Relaxed structures: Pm-3m ScAl3(100) on Imm2 Cu2GeTe3(010)

6 cells of ScAl3(100) on 4 of Cu2GeTe3(010), with [011] along [001]; the film is strained by +2.0% and −1.1% in the plane and −0.2% along its normal. The learned potential PET-MAD placed the film on the substrate, for up to three pairs of terminations. DFT then relaxed up to 6 Å on each side of the interface, with the rest of the substrate held and the rest of the film rigid, and the same atoms of each slab alone.

The interface (54 Al, 16 Cu, 8 Ge, 18 Sc and 24 Te atoms), relaxed in r2SCAN+rVV10:
120
Lattice="0 5.8861 0 -17.1195 0 0 0 0 36" pbc="T T F"
Te -14.986 4.366 6.502
Te -10.706 4.366 6.502
Te -6.427 4.366 6.502
Te -2.147 4.366 6.502
Cu -12.845 5.487 7.182
Cu -8.565 5.487 7.182
Cu -4.285 5.487 7.182
Cu -0.005 5.487 7.182
Te -12.842 1.495 8.802
Te -8.563 1.495 8.802
Te -4.283 1.495 8.802
Te -0.003 1.495 8.802
Ge -14.983 3.132 8.756
Ge -10.703 3.132 8.756
Ge -6.423 3.132 8.756
Ge -2.143 3.132 8.756
Cu -17.117 0.016 10.881
Cu -12.837 0.016 10.881
Cu -8.558 0.016 10.881
Cu -4.278 0.016 10.881
Te -14.978 4.535 10.957
Te -10.698 4.535 10.957
Te -6.418 4.535 10.957
Te -2.139 4.535 10.957
Te -17.103 1.673 12.754
Te -4.288 1.675 12.755
Cu -10.693 2.825 12.868
Te -12.853 1.497 12.956
Te -8.535 1.495 12.964
Cu -14.928 2.966 13.004
Cu -6.462 2.971 13.012
Cu -2.135 2.958 12.964
Ge -4.177 0.091 14.78
Ge -0.078 0.086 14.777
Te -10.694 4.219 15.101
Te -2.127 4.285 15.225
Te -15.083 4.445 15.169
Te -6.297 4.458 15.175
Ge -12.768 0.17 15.285
Ge -8.625 0.171 15.3
Te -4.072 1.795 16.774
Te -0.162 1.788 16.773
Te -13.404 2.27 17.435
Te -7.921 2.275 17.441
Cu -10.652 5.102 17.625
Cu -16.27 5.206 17.634
Cu -5.063 5.208 17.635
Cu -2.1 5.038 17.991
Al -3.653 0.745 19.24
Al -0.55 0.743 19.244
Al -3.701 3.66 19.209
Al -0.502 3.657 19.208
Al -14.893 0.724 19.303
Al -12.012 0.713 19.292
Al -9.308 0.713 19.293
Al -6.429 0.725 19.307
Al -14.921 3.805 19.284
Al -12.033 3.773 19.316
Al -9.288 3.772 19.32
Al -6.401 3.801 19.286
Al -2.101 2.248 21.223
Sc -2.101 5.178 21.235
Sc -16.354 2.246 21.341
Al -13.504 2.249 21.29
Al -7.817 2.249 21.294
Sc -4.966 2.246 21.342
Sc -10.661 2.247 21.391
Al -16.352 5.17 21.383
Sc -13.479 5.19 21.4
Sc -7.841 5.19 21.402
Al -4.968 5.17 21.382
Al -10.66 5.198 21.499
Al -14.935 0.776 23.392
Al -12.097 0.788 23.414
Al -9.223 0.788 23.414
Al -6.385 0.776 23.393
Al -3.51 0.767 23.36
Al -0.69 0.767 23.36
Al -14.938 3.707 23.396
Al -12.093 3.705 23.416
Al -9.227 3.704 23.416
Al -6.382 3.707 23.397
Al -3.512 3.71 23.371
Al -0.688 3.711 23.371
Sc -16.367 2.24 25.436
Al -13.512 2.24 25.44
Sc -10.66 2.24 25.436
Al -7.805 2.24 25.44
Sc -4.954 2.24 25.436
Al -2.099 2.24 25.44
Al -16.365 5.183 25.44
Sc -13.514 5.183 25.436
Al -10.659 5.183 25.44
Sc -7.807 5.183 25.436
Al -4.952 5.183 25.44
Sc -2.101 5.183 25.436
Al -14.936 0.774 27.503
Al -12.085 0.773 27.502
Al -9.23 0.774 27.503
Al -6.378 0.773 27.502
Al -3.523 0.774 27.503
Al -0.672 0.773 27.502
Al -14.938 3.716 27.502
Al -12.083 3.717 27.503
Al -9.231 3.716 27.502
Al -6.377 3.717 27.503
Al -3.525 3.716 27.502
Al -0.67 3.717 27.503
Sc -16.367 2.244 29.505
Al -13.512 2.245 29.527
Sc -10.661 2.244 29.505
Al -7.806 2.245 29.527
Sc -4.954 2.244 29.505
Al -2.099 2.245 29.527
Al -16.365 5.188 29.527
Sc -13.514 5.187 29.505
Al -10.659 5.188 29.527
Sc -7.807 5.187 29.505
Al -4.952 5.188 29.527
Sc -2.101 5.187 29.505

The strained slab of Pm-3m ScAl3(100) alone (54 Al and 18 Sc atoms), relaxed in r2SCAN+rVV10:
72
Lattice="0 5.8861 0 -17.1195 0 0 0 0 24" pbc="T T F"
Al -14.935 0.776 6.871
Al -12.083 0.776 6.872
Al -9.229 0.776 6.871
Al -6.376 0.776 6.872
Al -3.522 0.776 6.871
Al -0.669 0.776 6.872
Al -14.936 3.719 6.872
Al -12.082 3.719 6.871
Al -9.229 3.718 6.872
Al -6.376 3.719 6.871
Al -3.523 3.719 6.872
Al -0.669 3.719 6.871
Al -13.509 2.247 8.913
Al -7.803 2.247 8.913
Al -2.096 2.247 8.913
Al -16.362 5.19 8.913
Al -10.656 5.19 8.913
Al -4.949 5.19 8.913
Sc -16.362 2.247 8.957
Sc -10.656 2.247 8.956
Sc -4.949 2.247 8.956
Sc -13.509 5.19 8.956
Sc -7.802 5.19 8.956
Sc -2.096 5.19 8.956
Al -14.935 0.775 10.982
Al -12.082 0.775 10.982
Al -9.229 0.775 10.982
Al -6.376 0.775 10.982
Al -3.522 0.775 10.982
Al -0.669 0.775 10.982
Al -14.935 3.718 10.982
Al -12.082 3.718 10.982
Al -9.229 3.718 10.982
Al -6.376 3.718 10.982
Al -3.522 3.718 10.982
Al -0.669 3.719 10.982
Sc -16.362 2.246 13.029
Al -13.507 2.246 13.034
Sc -10.655 2.246 13.029
Al -7.8 2.246 13.034
Sc -4.949 2.246 13.029
Al -2.094 2.246 13.034
Al -16.36 5.189 13.034
Sc -13.508 5.189 13.029
Al -10.653 5.189 13.034
Sc -7.802 5.189 13.029
Al -4.947 5.189 13.034
Sc -2.095 5.189 13.029
Al -14.931 0.78 15.096
Al -12.079 0.779 15.096
Al -9.225 0.78 15.096
Al -6.373 0.779 15.096
Al -3.518 0.78 15.096
Al -0.667 0.779 15.096
Al -14.933 3.722 15.096
Al -12.078 3.723 15.096
Al -9.226 3.722 15.096
Al -6.371 3.723 15.096
Al -3.52 3.722 15.096
Al -0.665 3.723 15.096
Sc -16.362 2.25 17.099
Sc -10.655 2.25 17.099
Sc -4.949 2.25 17.099
Al -13.507 2.251 17.121
Al -7.801 2.251 17.121
Al -2.094 2.251 17.121
Al -16.36 5.194 17.121
Sc -13.509 5.193 17.099
Al -10.654 5.194 17.121
Sc -7.802 5.193 17.099
Al -4.947 5.194 17.121
Sc -2.096 5.193 17.099

The interface (54 Al, 16 Cu, 8 Ge, 18 Sc and 24 Te atoms), relaxed in r2SCAN+rVV10:
120
Lattice="0 5.8861 0 -17.1195 0 0 0 0 36" pbc="T T F"
Te -14.986 4.366 6.512
Te -10.706 4.366 6.512
Te -6.427 4.366 6.512
Te -2.147 4.366 6.512
Cu -12.845 5.487 7.192
Cu -8.565 5.487 7.192
Cu -4.285 5.487 7.192
Cu -0.005 5.487 7.192
Te -12.842 1.495 8.812
Te -8.563 1.495 8.812
Te -4.283 1.495 8.812
Te -0.003 1.495 8.812
Ge -14.983 3.132 8.766
Ge -10.703 3.132 8.766
Ge -6.423 3.132 8.766
Ge -2.143 3.132 8.766
Cu -17.117 0.016 10.891
Cu -12.837 0.016 10.891
Cu -8.558 0.016 10.891
Cu -4.278 0.016 10.891
Te -14.978 4.535 10.968
Te -10.698 4.535 10.968
Te -6.418 4.535 10.968
Te -2.139 4.535 10.968
Te -17.114 1.619 12.806
Te -8.574 1.611 12.811
Te -12.846 1.555 12.942
Cu -6.361 2.828 12.853
Cu -2.21 2.831 12.854
Cu -14.963 2.949 12.97
Cu -10.725 2.942 12.963
Te -4.284 1.418 13.051
Ge -8.444 0.167 14.955
Ge -0.13 0.182 14.951
Te -6.511 4.282 14.988
Te -2.055 4.287 14.986
Te -15.257 4.352 15.148
Ge -12.837 5.874 15.148
Te -10.428 4.327 15.151
Ge -4.286 5.843 15.384
Te -12.87 2.164 16.823
Te -17.035 1.682 17.235
Te -8.675 1.675 17.234
Te -4.276 2.429 17.254
Cu -5.628 4.801 17.46
Cu -2.955 4.819 17.451
Cu -11.465 4.348 17.553
Cu -14.252 4.359 17.561
Al -12.86 0.053 19.202
Al -7.119 0.111 19.19
Al -1.477 0.114 19.193
Sc -10.042 0.166 19.247
Sc -7.051 3.119 19.187
Sc -1.553 3.121 19.184
Sc -15.678 0.17 19.251
Sc -4.298 0.297 19.358
Sc -12.859 3.075 19.432
Al -15.703 3.183 19.37
Al -10.017 3.179 19.369
Al -4.303 3.273 19.741
Al -14.304 1.616 21.322
Al -11.416 1.615 21.321
Al -8.571 1.649 21.28
Al -5.776 1.64 21.347
Al -2.825 1.642 21.348
Al -0.031 1.65 21.281
Al -8.559 4.6 21.262
Al -0.042 4.6 21.262
Al -14.29 4.607 21.375
Al -11.43 4.607 21.374
Al -5.793 4.67 21.396
Al -2.809 4.669 21.395
Sc -15.727 0.182 23.373
Al -12.86 0.159 23.407
Sc -9.994 0.181 23.373
Al -7.165 0.188 23.41
Sc -4.301 0.2 23.4
Al -1.437 0.188 23.41
Al -15.714 3.125 23.367
Sc -12.86 3.099 23.379
Al -10.006 3.124 23.367
Sc -7.169 3.125 23.38
Al -4.301 3.14 23.36
Sc -1.432 3.125 23.381
Al -11.433 1.65 25.432
Al -5.726 1.65 25.432
Al -0.02 1.65 25.432
Al -14.288 1.652 25.432
Al -8.582 1.652 25.432
Al -2.875 1.652 25.432
Al -14.286 4.593 25.432
Al -11.435 4.595 25.432
Al -8.58 4.593 25.432
Al -5.728 4.595 25.432
Al -2.873 4.593 25.432
Al -0.022 4.595 25.432
Sc -15.717 0.177 27.452
Al -12.862 0.178 27.517
Sc -10.011 0.177 27.452
Al -7.156 0.178 27.517
Sc -4.304 0.177 27.452
Al -1.449 0.178 27.517
Al -15.715 3.122 27.517
Sc -12.864 3.12 27.452
Al -10.009 3.122 27.517
Sc -7.157 3.12 27.452
Al -4.302 3.122 27.517
Sc -1.451 3.12 27.452
Al -14.288 1.65 29.543
Al -11.434 1.653 29.548
Al -8.581 1.65 29.543
Al -5.728 1.653 29.548
Al -2.875 1.65 29.543
Al -0.021 1.653 29.548
Al -14.288 4.596 29.548
Al -11.435 4.593 29.543
Al -8.581 4.596 29.548
Al -5.728 4.593 29.543
Al -2.875 4.596 29.548
Al -0.022 4.593 29.543

The strained slab of Pm-3m ScAl3(100) alone (54 Al and 18 Sc atoms), relaxed in r2SCAN+rVV10:
72
Lattice="0 5.8861 0 -17.1195 0 0 0 0 24" pbc="T T F"
Sc -10.006 0.15 6.834
Sc -4.3 0.15 6.834
Sc -15.713 0.15 6.834
Sc -12.859 3.093 6.834
Sc -7.153 3.094 6.834
Sc -1.446 3.093 6.834
Al -12.859 0.15 6.954
Al -7.153 0.15 6.954
Al -1.446 0.15 6.954
Al -15.713 3.093 6.954
Al -10.006 3.093 6.954
Al -4.3 3.093 6.954
Al -14.286 1.622 8.885
Al -11.433 1.621 8.885
Al -8.58 1.622 8.885
Al -5.726 1.621 8.885
Al -2.873 1.622 8.885
Al -0.02 1.621 8.885
Al -14.286 4.565 8.885
Al -11.433 4.565 8.885
Al -8.579 4.565 8.885
Al -5.726 4.565 8.885
Al -2.873 4.565 8.885
Al -0.02 4.565 8.885
Sc -15.713 0.15 10.949
Sc -10.006 0.15 10.949
Sc -4.3 0.15 10.949
Sc -12.859 3.093 10.949
Sc -7.153 3.093 10.949
Sc -1.446 3.093 10.949
Al -12.86 0.15 10.964
Al -7.153 0.15 10.964
Al -1.446 0.15 10.964
Al -15.713 3.093 10.964
Al -10.006 3.093 10.964
Al -4.3 3.093 10.964
Al -14.287 1.623 13.004
Al -11.432 1.62 13.005
Al -8.58 1.623 13.004
Al -5.725 1.62 13.005
Al -2.874 1.623 13.004
Al -0.019 1.62 13.005
Al -14.285 4.563 13.005
Al -11.434 4.566 13.004
Al -8.578 4.563 13.005
Al -5.727 4.566 13.004
Al -2.872 4.563 13.005
Al -0.021 4.566 13.004
Sc -15.716 0.148 15.024
Sc -10.009 0.148 15.024
Sc -4.303 0.148 15.024
Sc -12.863 3.091 15.024
Sc -7.156 3.091 15.024
Sc -1.45 3.091 15.024
Al -12.861 0.149 15.089
Al -7.154 0.149 15.089
Al -1.448 0.149 15.089
Al -15.714 3.092 15.089
Al -10.008 3.092 15.089
Al -4.301 3.092 15.089
Al -14.287 1.621 17.116
Al -11.433 1.623 17.12
Al -8.58 1.621 17.116
Al -5.727 1.623 17.12
Al -2.874 1.621 17.116
Al -0.02 1.623 17.12
Al -14.287 4.567 17.12
Al -11.433 4.564 17.116
Al -8.58 4.567 17.12
Al -5.727 4.564 17.116
Al -2.873 4.567 17.12
Al -0.02 4.564 17.116
